Relaxed surfaces of CuPS (Pnma)

Miller indices refer to the conventional cell with roughly a = 11.1 Å, b = 3.6 Å, c = 5.3 Å. A slab's termination, or an adsorbate's site, needn't be the most stable one. Unless it was free, the lattice is the bulk crystal's, which may come from another functional.

A (011) slab (16 Cu, 16 P and 16 S atoms), relaxed in r2SCAN:
48
Lattice="6.363 0 0 0 11.0787 0 0 0 23.8961" pbc="T T F"
P 4.479 5.687 7.133
P 1.297 10.931 7.133
S 1.622 7.312 7.219
S 4.803 9.306 7.219
S 2.178 1.745 7.63
Cu 4.379 1.803 7.572
Cu 1.197 3.736 7.572
S 5.36 3.795 7.63
P 5.622 0.019 7.907
P 2.441 5.521 7.907
Cu 5.788 7.352 7.918
Cu 2.607 9.266 7.918
Cu 2.373 1.801 9.934
Cu 5.555 3.738 9.934
P 2.542 5.677 10.192
S 5.923 7.328 10.24
S 2.741 9.29 10.24
P 5.723 10.941 10.192
S 0.157 1.785 10.646
S 3.339 3.754 10.646
P 3.536 0.097 10.797
P 0.355 5.442 10.797
Cu 3.735 7.371 10.969
Cu 0.554 9.247 10.969
Cu 0.311 1.832 12.927
Cu 3.493 3.707 12.927
P 0.51 5.636 13.099
P 3.692 10.982 13.099
S 3.889 7.324 13.25
S 0.707 9.294 13.25
P 1.504 0.138 13.704
S 4.486 1.789 13.656
S 1.305 3.751 13.656
P 4.686 5.401 13.704
Cu 1.673 7.341 13.962
Cu 4.854 9.277 13.962
Cu 4.621 1.813 15.978
Cu 1.44 3.727 15.978
P 4.787 5.558 15.989
P 1.606 11.06 15.989
S 1.868 7.284 16.266
Cu 6.03 7.343 16.324
Cu 2.849 9.275 16.324
S 5.049 9.334 16.266
S 2.425 1.772 16.677
S 5.606 3.767 16.677
P 5.931 0.148 16.763
P 2.749 5.392 16.763

A (012) slab (20 Cu, 20 P and 20 S atoms), relaxed in r2SCAN:
60
Lattice="8.8444 0 0 0 11.0787 0 0 0 24.193" pbc="T T F"
S 0.536 2.924 7.137
P 0.691 5.032 7.333
S 3.391 9.375 7.269
P 2.831 5.537 7.417
Cu 2.427 1.961 7.829
S 3.68 3.786 8.195
P 3.624 0.153 8.317
P 5.803 11.041 8.329
Cu 3.806 7.316 8.415
Cu 1.67 8.888 8.412
S 6.168 7.241 8.499
Cu 5.774 3.664 8.749
S 6.627 1.712 9.217
Cu 0.127 1.889 9.216
P 0.121 5.544 9.535
P 6.696 5.48 9.473
Cu 6.581 9.267 9.461
S 0.069 9.27 9.759
P 0.767 0.117 10.418
Cu 2.967 3.697 10.403
S 0.678 3.74 10.461
P 3.01 10.911 10.502
Cu 0.954 7.311 10.602
S 3.251 7.279 10.666
S 3.594 1.708 11.346
Cu 5.894 1.842 11.379
P 3.805 5.434 11.537
Cu 3.929 9.235 11.578
P 6.076 5.659 11.684
S 6.195 9.282 11.748
S 6.582 3.743 12.445
P 6.701 0.12 12.509
Cu 0.004 3.695 12.615
P 0.128 10.974 12.656
S 0.339 7.247 12.847
Cu 6.884 7.381 12.814
S 0.683 1.739 13.527
Cu 2.979 1.772 13.591
P 0.923 5.371 13.691
S 3.255 9.279 13.732
P 3.166 5.656 13.775
Cu 0.967 9.237 13.79
S 3.864 3.73 14.434
P 3.812 0.004 14.658
Cu 6.197 3.728 14.733
P 6.082 11.02 14.72
S 6.151 7.252 14.976
Cu 3.806 7.428 14.977
Cu 7.004 9.203 15.444
S 6.609 1.702 15.694
Cu 0.127 1.777 15.778
Cu 2.263 3.349 15.781
P 6.975 5.501 15.864
P 0.309 5.693 15.876
S 0.253 9.326 15.998
Cu 1.506 7.501 16.364
P 1.102 11.076 16.776
S 0.542 3.836 16.924
P 3.243 10.571 16.86
S 3.397 8.464 17.056

A (312) slab (24 Cu, 24 P and 24 S atoms), relaxed in r2SCAN:
72
Lattice="8.8444 0 0 -0.3111 12.7721 0 0 0 23.8086" pbc="T T F"
S 0.313 11.919 6.854
S 6.308 1.244 7.098
P 3.523 3.097 7.236
S 3.227 5.191 7.323
P 3.365 9.546 7.366
P 5.504 9.563 7.365
P 5.684 3.18 7.477
S 0.125 7.517 7.513
Cu 8.428 0.892 7.561
Cu 2.275 11.469 7.569
Cu 6.757 7.792 7.813
Cu 1.191 5.62 8.016
Cu 8.567 10.859 8.743
Cu 5.808 0.106 9.033
S 3.53 0.156 8.988
S 6.252 10.751 8.969
P 0.61 2.097 9.07
P 0.527 8.774 9.13
S 0.065 4.155 9.243
Cu 6.621 4.21 9.22
P 2.8 8.478 9.214
P 2.884 2.177 9.256
Cu 3.573 6.383 9.253
S 5.904 6.392 9.36
S 0.298 11.936 10.767
P 6.613 1.061 10.878
S 3.323 9.697 10.892
Cu 5.603 9.678 10.878
Cu 2.595 11.847 10.894
Cu 0.744 5.41 11.03
P -0.081 7.462 10.962
P 6.473 7.632 10.981
P 0.06 1.174 11.084
Cu 3.714 3.081 11.113
S 6.011 3.073 11.112
S 3.052 5.256 11.192
S 0.415 8.693 12.616
P 3.717 0.003 12.725
Cu -0.247 10.868 12.695
S 6.3 10.876 12.697
P 5.838 6.317 12.827
P 3.548 6.486 12.847
Cu 2.723 8.539 12.779
P 6.009 0.116 12.93
Cu 0.871 2.102 12.915
S 0.144 4.251 12.917
Cu 6.708 4.271 12.93
S 3.168 2.013 13.042
S 6.407 7.557 14.449
P 0.667 5.471 14.595
Cu -0.106 7.566 14.555
Cu 5.69 9.739 14.588
S 3.402 9.794 14.565
P 0.583 11.771 14.553
P 2.94 5.175 14.679
P 2.857 11.852 14.738
S 0.248 1.02 14.821
Cu 6.814 1.07 14.776
S 6.059 3.198 14.84
Cu 3.744 3.09 15.065
Cu 2.275 8.329 15.793
Cu 5.554 6.157 15.996
Cu 4.195 0.284 16.247
Cu 1.192 2.48 16.239
S 3.342 6.432 16.295
P 6.627 10.769 16.332
P 0.101 4.403 16.442
P 6.807 4.386 16.444
S 0.239 8.758 16.485
P -0.056 10.852 16.573
S 6.003 12.705 16.71
S 3.153 2.03 16.955

A (201) slab (24 Cu, 24 P and 24 S atoms), relaxed in r2SCAN:
72
Lattice="7.0933 0 0 0 15.3092 0 0 0 24.9444" pbc="T T F"
P 1.994 9.546 7.237
P 6.929 9.577 7.219
Cu 6.196 11.646 7.549
Cu 2.707 11.624 7.561
P 2.672 3.021 7.905
P 6.214 3.022 7.964
S 4.447 12.899 8.089
S 0.903 12.917 8.18
Cu 4.446 15.078 8.259
Cu 0.893 15.073 8.408
S 0.903 5.79 8.467
S 4.436 5.826 8.516
S 2.677 0.991 8.606
S 6.207 0.989 8.652
P 0.923 3.834 9.174
P 4.417 3.856 9.185
S 2.56 8.938 9.19
S 6.322 8.971 9.154
Cu 6.25 6.729 9.605
Cu 2.634 6.696 9.665
Cu 4.438 9.921 10.046
P 4.443 12.139 10.104
P 0.896 12.137 10.178
Cu 0.893 9.961 10.439
Cu 2.673 0.21 10.785
Cu 6.213 0.215 10.824
P 2.673 13.32 11.024
P 6.215 13.321 11.033
Cu 0.979 3.488 11.359
Cu 4.359 3.488 11.365
P 6.222 6.521 11.801
S 0.909 1.27 11.872
S 4.429 1.268 11.878
P 2.664 6.481 11.861
S 6.217 4.473 12.317
S 4.446 9.367 12.308
S 2.668 4.487 12.58
S 0.898 9.382 12.571
P 4.449 7.373 13.026
S 2.685 12.586 13.011
S 6.205 12.584 13.018
P 0.891 7.333 13.086
Cu 2.756 10.366 13.523
Cu 6.136 10.365 13.529
P 0.9 0.533 13.856
P 4.442 0.534 13.865
Cu 0.901 13.639 14.066
Cu 4.44 13.644 14.104
Cu 6.222 3.892 14.448
P 6.218 1.716 14.712
P 2.671 1.716 14.785
Cu 2.677 3.933 14.841
Cu 4.479 7.157 15.222
Cu 0.863 7.125 15.283
S 0.792 4.883 15.733
S 4.555 4.915 15.697
P 2.698 9.998 15.703
P 6.192 10.02 15.715
S 0.908 12.864 16.238
S 4.438 12.863 16.283
S 2.677 8.027 16.372
S 6.21 8.064 16.42
Cu 6.221 14.09 16.482
Cu 2.669 14.085 16.63
S 6.213 0.937 16.71
S 2.669 0.955 16.8
P 0.901 10.832 16.925
P 4.442 10.833 16.984
Cu 0.919 2.208 17.34
Cu 4.409 2.23 17.327
P 0.187 4.277 17.668
P 5.121 4.309 17.651

A (112) slab (20 Cu, 20 P and 20 S atoms), relaxed in r2SCAN with the first 23 atoms held:
60
Lattice="8.8444 0 0 2.8445 11.2794 0 0 0 24.6597" pbc="T T F"
Cu 2.739 0.77 10.434
Cu 6.572 6.359 10.697
S 8.877 6.38 10.829
P 9.428 4.371 11.199
P 6.428 10.183 11.232
P 2.883 4.521 11.347
P 8.727 9.989 11.315
S 3.434 2.512 11.717
Cu 5.739 2.533 11.849
Cu 9.572 8.122 12.112
S 3.032 8.054 12.228
S 6.434 0.441 12.399
Cu 8.739 0.372 12.515
Cu 3.727 5.961 12.778
S 6.032 5.983 12.91
P 6.584 3.973 13.279
P 3.584 9.785 13.312
P 8.883 4.123 13.428
P 5.883 9.591 13.395
S 0.59 2.114 13.798
Cu 2.895 2.135 13.93
Cu 6.727 7.725 14.193
S 9.032 7.656 14.308
P 0.502 0.153 7.16
P 5.501 10.951 7.166
S 9.19 2.255 7.392
S 8.885 8.978 8.005
Cu 6.656 9.371 8.202
S 3.498 1.255 8.264
Cu 2.214 3.087 8.284
S 3.08 6.712 8.53
Cu 5.598 1.244 8.844
Cu 9.895 7.313 9.097
P 3.434 4.73 9.166
P 5.635 4.945 9.176
P 2.802 10.458 9.225
P 9.381 10.61 9.202
Cu 8.78 2.884 9.648
S 6.444 3.061 9.726
Cu 3.54 8.461 9.957
S 5.874 8.47 10.119
S 0.492 0.806 10.434
S 3.639 0.019 14.484
Cu 8.807 11.259 14.625
Cu 9.671 5.567 14.92
S 3.112 5.592 14.968
P 3.771 3.628 15.301
P 2.942 9.168 15.428
P 9.625 9.334 15.444
P 6.042 3.701 15.494
Cu 4.122 7.372 15.834
Cu 8.687 1.544 15.948
S 6.43 1.737 16.037
Cu 2.295 0.643 16.163
S 6.176 7.258 16.374
Cu 7.13 5.333 16.512
S 3.349 10.753 16.738
P 2.971 2.577 17.105
S 9.217 5.002 17.092
P 0.906 3.01 17.354

A (121) slab (28 Cu, 28 P and 28 S atoms), relaxed in r2SCAN:
84
Lattice="11.1451 0 0 -5.0082 11.2055 0 0 0 25.9957" pbc="T T F"
S 3.561 10.568 7.289
S 3.639 4.675 7.594
Cu 3.777 8.391 7.744
P 10.341 0.406 7.779
P 2.702 6.496 7.902
Cu -4.138 10.201 8.102
P 4.027 0.911 8.196
P 6.914 6.322 8.194
S 5.947 8.199 8.303
S 6.644 2.635 8.716
Cu 3.017 2.834 8.721
S -2.041 10.304 8.7
Cu 5.528 4.617 8.924
Cu 2.239 10.335 9.166
S -1.51 4.749 9.283
Cu -1.112 8.356 9.264
P 5.794 0.865 9.452
P -2.45 6.604 9.478
S 1.023 8.502 9.834
P 9.868 1.037 9.861
P 1.855 6.517 9.905
Cu 8.561 2.857 9.956
S 1.555 2.944 10.414
Cu 5.116 8.549 10.437
Cu 0.418 4.941 10.51
S 3.994 10.498 10.698
Cu -2.887 10.55 10.837
P 0.704 1.068 10.995
S 4.677 5.01 11.05
P 3.764 6.924 11.134
P 4.972 1.397 11.582
P 7.971 6.76 11.634
S 7.114 8.708 11.592
Cu 3.527 3.113 11.671
Cu 0.124 8.783 11.964
S 7.715 3.183 12.119
S -0.987 10.784 12.157
Cu 6.601 5.149 12.301
S -0.28 5.265 12.701
P -1.217 7.172 12.707
Cu 3.168 10.867 12.776
P 6.834 1.405 12.883
P -0.062 1.621 13.112
Cu -1.405 3.365 13.22
P 2.981 7.06 13.288
S 2.043 8.967 13.295
Cu 6.307 9.083 13.695
S 2.751 3.448 13.839
S 5.194 11.049 13.877
Cu 1.64 5.449 14.032
Cu -1.763 11.119 14.324
P 1.8 1.63 14.414
S 5.795 5.525 14.404
P 4.938 7.473 14.362
P -2.001 7.309 14.862
S -2.913 9.222 14.946
P 6.067 1.959 15.001
Cu 4.65 3.682 15.159
S 8.915 3.734 15.297
Cu 1.346 9.291 15.485
S 5.217 0.082 15.581
Cu 7.792 5.684 15.559
Cu 9.356 0.169 16.04
P 8.049 1.989 16.135
P -0.091 7.715 16.091
S 0.74 5.73 16.162
P 0.978 2.162 16.544
P 4.214 7.628 16.518
Cu 2.876 5.876 16.732
S 3.274 9.483 16.712
Cu -0.475 3.897 16.83
Cu -3.765 9.615 17.072
Cu 3.755 0.193 17.275
S 0.127 0.392 17.28
S 3.804 3.928 17.296
S 6.961 6.033 17.693
P 2.745 2.115 17.8
P 5.995 7.91 17.802
Cu 5.901 4.031 17.893
P -0.938 7.736 18.094
P 7.576 2.62 18.217
Cu -2.014 5.841 18.251
S -1.875 9.557 18.402
S 9.348 3.664 18.707

A (113) slab (28 Cu, 28 P and 28 S atoms), relaxed in r2SCAN with the first 31 atoms held:
84
Lattice="11.6325 0 0 -3.244 11.4278 0 0 0 24.8592" pbc="T T F"
S 6.195 0.117 10.448
S 1.112 4.538 10.532
P 9.657 1.215 10.738
S 6.388 6.346 10.716
Cu -1.828 7.543 10.786
P 1.137 10.603 10.998
Cu 1.697 2.369 11.068
Cu 4.529 5.28 11.473
P 1.844 8.474 11.543
Cu 8.054 0.107 11.754
S -0.162 1.304 11.825
P 8.201 6.434 11.803
S 5.113 3.112 12.009
S 0.031 7.533 12.093
P 8.576 4.211 12.299
S 5.307 9.341 12.278
Cu -2.909 10.538 12.348
P 3.3 2.171 12.559
Cu 0.615 5.364 12.63
Cu 3.448 8.276 13.034
P 4.007 0.042 13.105
Cu 6.972 3.102 13.316
S 10.389 4.299 13.386
P 7.12 9.429 13.365
S 4.032 6.107 13.571
S -1.05 10.528 13.655
S 7.469 0.909 13.839
Cu 10.886 2.105 13.909
P 7.494 7.206 13.861
P 2.219 5.166 14.121
Cu -0.466 8.359 14.191
S -0.415 3.473 6.918
S 5.149 5.347 7.225
P 8.658 8.985 7.224
S -0.97 9.629 7.328
S 8.818 0.335 7.548
Cu 9.283 2.687 7.629
P 8.595 6.853 7.796
P 3.395 4.593 7.936
Cu 0.393 1.841 8.093
P 4.044 2.596 8.463
Cu 0.23 8.148 8.484
Cu 6.915 5.632 8.591
S 3.999 8.407 8.721
P 10.498 0.4 8.761
S -1.282 6.507 8.81
Cu 4.167 10.606 8.822
Cu -0.654 4.302 8.981
S 2.377 1.471 9.07
S 7.58 3.39 9.052
P 7.579 9.62 9.199
P 2.169 7.685 9.442
Cu -0.476 10.625 9.434
Cu 5.746 2.318 9.928
P 2.886 5.545 9.973
Cu 5.825 8.549 10.112
P 9.332 3.423 10.24
S -2.337 9.692 10.397
P 2.959 3.067 14.66
Cu 2.344 11.323 14.664
P 9.293 0.906 14.845
S 9.296 7.28 14.972
Cu 5.873 6.236 15.101
S 2.982 9.169 15.122
S 1.157 2.115 15.254
S 6.479 3.969 15.361
P 6.381 10.158 15.425
Cu 9.91 5.172 15.559
P 1.216 8.143 15.583
Cu 4.765 2.587 15.792
Cu -1.68 11.371 15.772
Cu 4.917 8.664 16.137
P 1.905 6.059 16.207
Cu -0.352 3.269 16.437
Cu -2.047 8.952 16.433
P 8.244 3.95 16.532
P 9.354 2.144 16.688
S 8.015 10.502 16.685
S 5.125 0.653 16.787
S 0.107 5.369 17.022
Cu 3.857 6.352 17.01
P 0.062 11.142 17.21
S 5.839 7.033 17.265
P 0.038 9.017 17.253

A (412) slab (28 Cu, 28 P and 28 S atoms), relaxed in r2SCAN:
84
Lattice="8.8444 0 0 2.5334 13.9478 0 0 0 25.9064" pbc="T T F"
S 6.018 0.63 6.781
S 3.293 3.02 7.51
P 3.082 13.011 7.472
Cu 7.935 0.887 7.727
Cu 5.497 2.446 7.886
P 9.255 4.877 7.888
P 2.611 4.876 8.09
S 8.971 6.955 8.172
S 4.986 13.366 8.303
S 5.786 9.223 8.632
P 8.957 11.445 8.767
Cu 8.358 13.635 8.769
Cu 6.919 7.306 8.897
P 2.306 11.491 8.94
Cu 3.58 9.656 9.025
Cu 2.621 1.556 9.17
S 9.174 1.854 9.27
P 6.337 3.65 9.519
P 8.58 3.824 9.799
S 5.78 5.672 9.907
Cu 3.497 5.789 9.924
Cu 9.28 7.992 10.202
S 2.769 7.95 10.334
Cu 5.196 12.302 10.332
P 8.487 10.078 10.433
P 6.189 10.296 10.368
S 6.245 0.486 10.833
S 2.942 12.357 10.787
Cu 8.531 0.514 11.037
P 3.461 2.376 11.092
P 5.739 2.476 11.389
S 2.859 4.357 11.576
Cu 9.413 4.439 11.748
Cu 6.467 6.733 11.835
S 8.782 6.601 12.021
P 5.6 8.756 12.058
P 3.298 8.935 12.141
S 8.94 10.981 12.337
Cu 2.387 10.914 12.43
S 5.943 13.179 12.352
Cu 8.248 13.113 12.623
P 0.573 1.189 12.918
P 2.893 1.176 12.988
Cu 6.596 3.199 13.284
Cu 3.613 5.398 13.476
S 8.902 3.134 13.554
S 5.905 5.331 13.57
P 2.702 7.377 13.765
P 9.244 7.556 13.849
S 6.063 9.711 13.885
Cu 8.378 9.58 14.072
Cu 5.431 11.874 14.158
S 3.141 11.955 14.33
P 9.105 13.837 14.517
P 2.539 13.936 14.814
Cu 3.78 1.85 14.869
S 6.066 1.878 15.073
S 3.058 3.955 15.119
P 8.656 6.016 15.538
P 6.357 6.234 15.474
Cu 0.804 4.011 15.575
S 3.231 8.362 15.573
Cu 5.564 8.32 15.704
Cu 2.503 10.523 15.983
S 9.065 10.64 15.999
P 6.265 12.489 16.107
P 8.507 12.663 16.388
S 3.137 0.51 16.637
Cu 0.845 0.809 16.737
Cu 2.42 6.657 16.881
P 3.694 4.821 16.966
Cu 7.925 9.006 17.009
Cu 6.486 2.678 17.137
P 5.887 4.867 17.14
S 9.059 7.09 17.274
S 1.014 2.946 17.603
S 5.874 9.357 17.734
P 3.389 11.436 17.816
P 5.589 11.435 18.018
Cu 9.347 13.867 18.021
Cu 4.376 1.477 18.18
P 2.918 3.301 18.434
S 2.707 13.292 18.397
S 6.293 1.734 19.125

A (112) slab (20 Cu, 20 P and 20 S atoms), relaxed in r2SCAN with the first 24 atoms held:
60
Lattice="8.8444 0 0 2.8445 11.2794 0 0 0 24.2808" pbc="T T F"
P 3.739 3.576 10.318
P 3.038 9.193 10.434
P 9.584 9.387 10.351
P 6.038 3.725 10.467
S 6.59 1.716 10.836
Cu 8.895 1.737 10.968
Cu 3.883 7.327 11.232
S 6.188 7.258 11.347
S 3.59 10.924 11.518
Cu 5.895 10.855 11.634
Cu 6.883 5.165 11.897
S 9.188 5.187 12.029
P 0.895 3.178 12.399
P 6.739 8.989 12.431
P 3.194 3.327 12.547
P 9.038 8.795 12.515
S 3.745 1.318 12.917
Cu 6.05 1.339 13.049
Cu 9.883 6.929 13.312
S 3.344 6.86 13.428
S 9.59 10.526 13.599
Cu 3.05 10.458 13.714
Cu 4.038 4.768 13.977
S 6.344 4.789 14.11
S 3.265 8.191 7.146
S 9.268 11.215 7.148
Cu 10.095 9.212 7.496
S 6.295 5.899 7.684
Cu 8.437 0.242 7.881
Cu 4.264 6.527 8.225
P 6.619 3.886 8.259
P 5.928 9.613 8.34
P 8.777 4.087 8.374
P 3.778 9.809 8.359
S 0.598 2.091 8.724
Cu 6.742 7.642 9.106
S 9.076 7.744 9.119
Cu 2.714 1.956 9.284
Cu 6.024 0.008 9.361
S 6.563 11.269 9.492
Cu 9.693 5.608 9.78
S 3.163 5.577 9.905
P 3.941 8.592 14.435
P 6.93 2.775 14.491
P 9.198 2.963 14.597
P 6.195 8.44 14.594
S 0.94 0.964 15.033
Cu 7.256 6.584 15.002
Cu 3.27 0.921 15.131
Cu 1.493 4.53 15.606
S 9.367 6.563 15.577
S 6.601 10.067 15.82
Cu 8.875 10.215 15.836
S 3.585 4.487 16.27
Cu 11.265 11.032 16.348
P 4.181 2.499 16.405
P 3.136 8.897 16.49
P 9.945 8.343 16.624
P 6.339 2.661 16.7
S 6.626 0.651 17.286

A (010) slab (12 Cu, 12 P and 12 S atoms), relaxed in r2SCAN:
36
Lattice="5.2829 0 0 0 11.0787 0 0 0 23.0066" pbc="T T F"
S 4.371 1.648 6.91
S 3.553 7.187 6.91
P 4.652 5.424 7.114
P 3.272 10.964 7.114
Cu 3.479 3.587 7.528
Cu 4.445 9.126 7.528
P 1.916 0.141 8.794
Cu 0.421 1.812 8.777
S 1.647 3.744 8.779
P 0.725 5.681 8.794
Cu 2.22 7.351 8.777
S 0.994 9.283 8.779
S 4.302 1.789 10.62
Cu 3.12 3.753 10.58
P 4.593 5.432 10.62
S 3.623 7.328 10.62
Cu 4.804 9.292 10.58
P 3.331 10.971 10.62
P 1.952 0.107 12.387
Cu 0.478 1.787 12.427
S 1.66 3.751 12.387
P 0.69 5.647 12.387
Cu 2.163 7.326 12.427
S 0.981 9.29 12.387
S 4.289 1.795 14.228
Cu 3.063 3.727 14.229
P 4.558 5.398 14.212
S 3.636 7.335 14.228
Cu 4.862 9.267 14.229
P 3.367 10.937 14.212
Cu 0.838 1.952 15.479
Cu 1.803 7.492 15.479
P 2.011 0.115 15.893
P 0.631 5.654 15.893
S 1.73 3.892 16.097
S 0.912 9.431 16.097

A (212) slab (24 Cu, 24 P and 24 S atoms), relaxed in r2SCAN with the first 27 atoms held:
72
Lattice="8.8444 0 0 -3.1555 11.8612 0 0 0 25.5542" pbc="T T F"
P 0.739 7.423 10.522
P 3.038 7.218 10.569
Cu 3.883 5.241 11.027
S 6.188 5.153 11.129
Cu 6.883 2.996 11.303
P 0.895 0.951 11.449
S 0.344 2.994 11.437
P 3.194 1.072 11.621
S 0.59 10.891 11.632
Cu 2.895 10.889 11.767
S 3.59 8.732 11.941
Cu 5.895 8.644 12.042
P 0.194 6.461 12.548
P 6.739 6.667 12.5
Cu 1.039 4.484 13.006
S 3.344 4.396 13.107
Cu 4.038 2.24 13.282
P 6.895 0.195 13.427
S 6.344 2.237 13.416
P 0.349 0.316 13.6
S -2.255 10.134 13.611
Cu 0.05 10.132 13.745
S 0.745 7.975 13.92
Cu 3.05 7.888 14.021
P 6.194 5.705 14.527
P 3.895 5.91 14.479
Cu 7.038 3.727 14.985
S 3.51 6.862 6.992
S 6.373 4.419 7.267
P 6.67 2.346 7.51
S 0.628 0.473 7.62
P -0.014 2.424 7.822
Cu 1.678 6.242 7.842
S 0.565 10.186 7.785
Cu 4.326 4.97 7.905
Cu 2.749 0.222 8.205
Cu 2.578 10.054 8.492
P 5.925 8.026 8.606
P 3.774 8.228 8.61
Cu 6.645 5.937 8.971
S 0.112 5.861 9.213
Cu 0.934 3.726 9.341
S 3.232 3.741 9.409
P 3.758 1.667 9.499
P 6.029 1.819 9.65
Cu -3.027 11.596 9.737
S 3.524 11.665 9.71
Cu 0.031 9.451 9.84
S -2.297 9.465 10.011
S 0.469 3.603 15.037
Cu 1.123 1.426 15.384
S 3.445 1.424 15.364
P 0.935 11.26 15.415
P 3.202 11.448 15.548
S 3.764 9.387 15.625
Cu 6.071 9.403 15.737
S 6.753 7.206 15.926
Cu 0.251 7.22 16.047
P 1.035 5.148 16.333
Cu 4.372 3.048 16.545
P 3.307 4.945 16.484
Cu 7.48 0.936 16.839
S 6.49 2.929 17.11
Cu 2.647 8.197 17.124
P -1.839 10.664 17.309
S 0.698 0.787 17.562
P 0.319 10.771 17.563
Cu 5.86 6.129 17.685
S 0.612 8.683 17.792
S 3.651 6.367 17.967
P 0.272 5.128 18.365
P 7.144 4.458 18.489
